Relaxed structures: amorphous Co71P17Nb12

A learned potential made each cell by melting and quenching, and DFT then relaxed it at 0 K.

A cell of the glass, with its volume free (71 Co, 12 Nb and 17 P atoms), relaxed in r2SCAN:
100
Lattice="10.549 0 0 0 10.549 0 0 0 10.549" pbc="T T T"
Co 3.727 2.844 0.026
Nb 9.331 3.137 0.051
Co 8.368 5.315 0.141
Co 2.329 7.074 0.208
Nb 1.428 1.215 0.465
Co 0.351 5.479 0.456
P 7.461 10.112 0.719
Co 5.723 4.241 0.801
P 3.978 0.892 0.946
Co 3.8 9.094 1.004
Co 4.696 6.715 1.395
P 9.241 6.868 1.369
Co 1.425 9.184 1.395
Nb 3.01 4.843 1.628
P 0.705 3.638 1.673
Co 6.999 6.143 1.778
Co 6.388 8.477 1.94
Nb 9.412 9.373 2.037
Co 7.559 3.704 2.111
Co 5.491 10.545 2.175
Co 10.003 1.938 2.295
Co 5.009 2.529 2.26
Co 0.656 6.96 2.356
P 2.785 7.69 2.388
Nb 7.602 1.308 2.646
Co 2.224 2.477 2.622
Co 9.561 4.839 2.638
Co 2.966 0.159 2.803
P 0.818 0.359 2.946
Co 5.446 4.912 2.963
Co 8.251 7.405 3.28
Co 1.474 4.836 3.525
Co 5.848 7.12 3.726
Co 1.284 8.874 3.8
Co 3.589 6.311 3.922
Co 3.69 3.825 4.017
Co 7.04 9.683 3.981
Nb 4.151 9.017 4.146
Co 6.278 3.158 4.246
Co 7.718 5.265 4.208
Co 9.545 0.442 4.292
Co 5.28 1.023 4.328
Co 8.712 3.021 4.274
P 3.172 1.711 4.607
Nb 0.662 2.703 4.564
P 0.919 6.662 4.616
P 9.013 8.952 4.611
Co 10.103 4.872 5.16
Co 1.806 0.099 5.306
Co 5.537 5.274 5.291
Co 9.326 6.965 5.363
Co 7.435 1.37 5.561
Co 7.083 7.709 5.555
Co 2.362 7.841 5.774
Co 4.671 7.291 6.029
Co 5.756 9.746 5.962
Co 4.483 3.168 6.054
Nb 2.736 5.201 6.096
Co 0.074 9.129 6.131
Co 10.26 1.082 6.434
P 6.896 3.483 6.433
Co 4.062 0.841 6.585
Co 2.058 2.382 6.577
Co 8.132 9.849 6.562
Co 9.095 3.268 6.727
Co 7.823 5.533 6.651
P 0.624 4.064 6.998
Co 0.455 6.56 6.986
Co 3.765 9.261 7.334
Co 5.206 5.333 7.597
Co 8.778 7.785 7.556
Co 1.755 0.17 7.68
P 1.45 8.385 7.688
Co 5.636 2.28 7.854
Nb 6.148 7.898 7.982
Co 5.909 0.025 8.084
Nb 8.178 1.481 8.138
Co 3.311 7.101 8.115
Co 3.386 3.771 8.173
Co 10.008 10.035 8.279
Co 0.103 2.207 8.525
Co 9.869 4.82 8.615
Co 7.385 3.98 8.691
P 2.371 1.995 8.776
Co 1.629 5.612 8.805
P 7.971 6.172 8.763
Co 7.846 9.679 9.054
Co 3.826 0.459 9.316
P 5.273 3.824 9.305
Nb 10.35 7.456 9.605
Co 2.202 9.152 9.554
Co 3.754 5.372 9.875
Co 6.091 6.041 9.901
P 4.479 7.656 9.918
Co 1.504 3.671 10.048
Co 5.681 9.532 10.198
P 0.119 9.778 10.347
Co 9.176 0.765 10.495
Nb 6.352 1.695 10.464
Co 7.746 7.809 10.464

A cell of the glass, with its volume free (71 Co, 12 Nb and 17 P atoms), relaxed in r2SCAN:
100
Lattice="10.5142 0 0 0 10.5142 0 0 0 10.5142" pbc="T T T"
Co 3.734 10.247 0.221
P 1.618 0.165 0.263
P 2.88 6.328 0.301
Nb 2.487 2.534 0.404
Co 8.115 6.391 0.364
Co 1.76 8.484 0.493
Co 10.033 10.074 0.548
Co 5.715 0.831 0.869
Co 8.836 1.456 1.052
Nb 0.102 6.259 1.08
P 6.612 4.965 1.195
Co 7.089 2.855 1.347
Co 4.001 7.947 1.258
Co 0.067 3.458 1.353
P 7.586 9.869 1.412
Co 2.234 4.687 1.656
Co 6.441 7.614 1.692
Co 0.578 1.241 1.94
Co 4.467 3.011 1.868
Co 9.174 8.24 1.888
Co 8.681 4.725 2.157
Co 3.053 0.804 2.317
Nb 4.453 5.607 2.422
Co 1.035 9.415 2.468
Co 5.285 9.703 2.502
Co 2.034 7.005 2.769
Co 7.139 0.877 2.868
P 3.166 9.145 2.884
P 5.049 1.39 3.133
Co 1.817 2.858 3.175
Co 9.457 10.418 3.2
Co 9.449 2.373 3.328
Co 0.404 4.875 3.315
Co 6.883 6.149 3.387
Co 7.483 8.687 3.48
Nb 6.609 3.606 3.571
Co 9.07 6.543 3.926
Co 4.821 7.803 3.863
Co 2.657 4.887 4.122
Co 10.396 8.361 4.134
P 9 4.356 4.298
Nb 1.386 0.56 4.457
Co 3.942 2.976 4.471
Co 3.932 0.094 4.62
P 7.983 0.753 4.755
Co 2.276 8.561 4.766
Co 5.114 5.375 4.981
Co 5.976 1.622 5.119
Co 1.003 6.413 5.066
Co 6.182 9.736 5.125
P 3.403 6.65 5.279
Co 8.659 9.243 5.461
Co 8.284 2.732 5.641
Nb 0.629 3.353 5.597
Nb 6.826 7.387 5.706
Co 9.851 0.907 5.784
Co 7.555 5.089 5.792
P 5.929 3.61 6.02
Co 2.788 1.903 6.177
Co 4.34 8.608 6.157
Co 9.435 6.755 6.311
Co 0.372 9.204 6.278
Co 3.29 4.288 6.475
Co 2.587 10.01 6.741
P 4.775 0.171 6.777
Co 2.172 7.474 6.978
Nb 7.362 0.688 7.241
Co 4.68 6.63 7.245
P 0.983 1.022 7.261
P 9.137 4.648 7.284
Co 0.823 5.329 7.346
Co 5.025 2.235 7.376
Co 8.488 8.53 7.649
Co 9.745 2.516 7.687
Co 7.383 3.345 7.836
P 0.118 7.812 7.869
Co 6.097 8.742 7.924
Co 1.568 3.064 8.047
Co 5.376 4.632 8.087
Co 7.27 6.143 8.092
Co 9.686 0.005 8.21
Co 2.997 5.5 8.548
Co 3.035 1.016 8.695
P 3.597 3.289 8.668
Co 1.252 9.594 8.82
Co 9.573 6.096 8.901
Nb 3.624 8.443 8.913
Co 5.267 0.308 9.007
P 8.458 1.701 9.32
Co 1.339 6.901 9.341
P 7.499 7.934 9.537
Co 7.748 10.193 9.726
Nb 5.853 2.697 9.819
Co 0.795 4.454 9.795
Co 0.269 1.777 9.859
Nb 5.433 6.491 9.947
Co 9.691 8.24 9.882
Nb 8.747 4.044 10.128
Co 4.194 4.428 10.476
Co 5.769 9.041 10.492

A cell of the glass, with its volume free (71 Co, 12 Nb and 17 P atoms), relaxed in r2SCAN:
100
Lattice="10.5271 0 0 0 10.5271 0 0 0 10.5271" pbc="T T T"
Co 6.342 0.65 0.019
Nb 4.097 1.824 0.121
Co 8.074 2.307 0.106
Nb 10.49 3.906 0.35
Co 7.832 6.278 0.59
Co 8.643 10.467 0.595
Co 4.916 9.433 0.814
P 2.672 3.929 0.921
P 8.77 8.158 1.101
P 6.03 5.181 1.241
Co 0.582 10.475 1.17
Co 5.983 2.877 1.311
Co 3.933 5.712 1.467
Co 5.656 7.421 1.51
Co 1.635 2.103 1.644
Co 0.452 7.939 1.599
Co 3.053 0.019 1.654
Co 9.766 1.769 1.712
Co 3.161 7.877 1.667
Co 1.479 5.77 1.82
Co 9.743 5.893 2.052
Co 7.043 9.352 2.133
P 7.52 1.194 2.196
Nb 8.078 3.908 2.23
Co 5.349 0.642 2.385
Co 3.875 2.344 2.665
P 1.663 9.283 2.812
Co 0.127 3.478 3.105
Nb 9.485 9.554 3.104
Co 4.787 9.077 3.187
Co 5.382 4.529 3.298
Co 2.891 4.579 3.252
Nb 7.363 6.719 3.268
Co 4.574 6.759 3.53
Co 0.672 0.812 3.57
Co 2.121 7.081 3.706
Co 8.746 1.956 3.937
Co 6.224 2.355 3.87
Co 3.029 0.135 4.035
P 9.286 5.188 4.1
Co 7.207 0.029 4.267
Co 2.067 2.573 4.274
Co 10.276 7.213 4.266
Co 1.02 5.105 4.574
P 4.091 3.223 4.71
Co 7.376 4.184 4.76
Co 8.23 8.49 4.922
Co 1.201 9.192 4.953
Co 5.998 8.363 5.059
P 10.469 2.101 5.221
Nb 5.03 0.587 5.334
Co 3.602 8.196 5.253
Co 3.515 5.478 5.365
Co 9.6 0.004 5.538
Co 5.929 5.825 5.457
Co 9.498 3.857 5.82
Co 8.361 6.301 5.86
Co 1.583 1.019 6.052
Co 1.673 6.961 6.054
Nb 7.58 1.937 6.281
Co 5.443 3.304 6.308
Co 10.101 8.265 6.359
P 2.906 9.887 6.377
Nb 1.707 3.731 6.603
Co 10.389 5.773 6.822
Co 7.425 9.746 6.79
P 4.511 6.963 6.896
Co 7.543 4.443 7.223
Co 6.694 7.411 7.163
Co 5.038 9.239 7.153
Co 9.962 1.69 7.378
Nb 3.681 1.351 7.74
Co 2.95 8.2 7.837
P 9.396 9.903 7.845
Co 2.955 5.698 7.916
Co 1.091 9.979 7.888
Co 5.542 5.31 7.991
P 4.115 3.733 8.067
P 6.013 0.385 8.205
Co 8.915 7.535 8.184
P 1.3 1.8 8.309
Co 0.841 7.391 8.322
Co 6.104 2.563 8.633
P 8.64 2.964 8.606
P 0.844 5.107 8.703
Co 8.069 0.771 8.761
Co 9.159 5.094 8.945
P 7.266 6.303 8.977
Co 2.274 3.516 9.268
Co 4.223 9.939 9.315
Nb 4.739 7.191 9.616
Nb 7.075 8.821 9.648
Co 10.054 9.103 9.821
Co 10.251 1.293 9.9
Co 2.102 0.732 9.973
Co 7.037 4.292 9.99
Co 4.579 4.346 10.127
Co 2.341 6.194 10.206
Nb 2.081 8.833 10.181
Co 10.283 6.652 10.305

A cell of the glass, with its volume free (71 Co, 12 Nb and 17 P atoms), relaxed in r2SCAN:
100
Lattice="10.5247 0 0 0 10.5247 0 0 0 10.5247" pbc="T T T"
Co 1.592 1.773 0.051
Co 6.268 9.883 0.393
Co 0.35 5.534 0.503
Co 7.9 2.244 0.615
Co 3.56 2.995 0.553
P 8.646 4.794 0.589
Co 6.892 6.124 0.788
Co 3.649 0.202 0.852
Nb 4.796 7.662 0.918
Co 2.754 5.611 0.968
Co 0.816 7.658 1.041
Co 1.062 10.252 1.096
Co 4.918 4.873 1.359
P 7.431 8.22 1.387
Co 1.371 3.661 1.457
Nb 10.126 1.518 1.851
Co 9.447 9.17 1.872
Co 7.561 0.122 2.152
Nb 5.306 2.083 2.18
Co 7.149 4.153 2.201
Nb 2.662 8.597 2.346
P 5.243 9.948 2.287
Co 2.377 1.594 2.404
Co 9.691 4.06 2.425
Nb 9.144 6.619 2.507
Co 1.235 5.781 2.841
P 7.831 2.09 2.923
Co 3.159 3.981 2.851
Co 3.831 6.398 2.956
Co 6.315 6.628 3.082
P 0.945 10.216 3.296
Co 3.691 0.096 3.644
Co 5.312 4.59 3.593
Co 7.623 8.639 3.631
Co 0.329 8.157 3.724
Co 4.967 8.455 3.838
Nb 1.02 3.103 4.148
Nb 9.258 0.261 4.266
Co 7.837 5.179 4.299
Co 3.879 2.238 4.412
Co 6.568 2.872 4.484
Co 9.115 2.867 4.519
P 2.03 7.014 4.461
Nb 6.122 0.341 4.583
Co 10.127 5.363 4.579
Co 1.786 0.861 4.905
Co 2.631 9.01 5.065
P 3.949 4.272 5.242
Co 9.006 7.385 5.154
Co 4.175 6.638 5.285
Co 1.995 5.076 5.398
Co 6.566 7.501 5.715
Co 5.986 5.108 5.824
P 8.062 9.355 5.839
P 4.641 8.907 6.004
P 7.815 3.586 6.125
Co 3.904 0.457 6.274
Co 7.741 1.465 6.276
Nb 0.247 9.206 6.267
Co 10.273 1.537 6.379
Co 5.107 2.76 6.396
Co 2.535 2.802 6.513
Co 10.418 3.965 6.478
Co 0.163 6.443 6.629
Co 8.361 5.552 6.752
Co 2.316 7.146 6.798
P 1.745 0.726 7.07
Co 6.323 10.019 7.066
Co 3.838 5.107 7.364
P 1.645 4.815 7.568
P 6.418 6.28 7.74
Co 4.678 7.511 7.669
Co 2.533 9.241 7.68
Co 8.839 10.472 7.689
P 5.155 1.296 7.927
Nb 8.644 7.786 7.853
Co 6.364 4.024 7.98
Co 8.771 3.356 8.152
Co 0.815 2.592 8.332
Co 10.199 5.409 8.737
Co 0.533 7.899 8.652
Co 7.212 1.553 8.801
Co 4.174 3.281 8.826
Co 0.552 0.025 8.851
Co 2.995 1.041 8.882
P 7.272 9.616 9.011
Nb 4.625 9.56 9.062
P 9.535 1.619 9.24
Co 7.848 5.427 9.205
Nb 2.639 6.793 9.291
Co 6.574 7.638 9.499
Co 4.985 5.656 9.592
Co 1.998 4.183 9.658
Co 2.361 9.149 10.078
Co 5.265 1.571 10.172
Co 6.28 3.695 10.315
P 10.293 9.055 10.285
Co 8.721 0.019 10.368
Co 10.129 3.353 10.388
Co 9.059 7.209 10.453
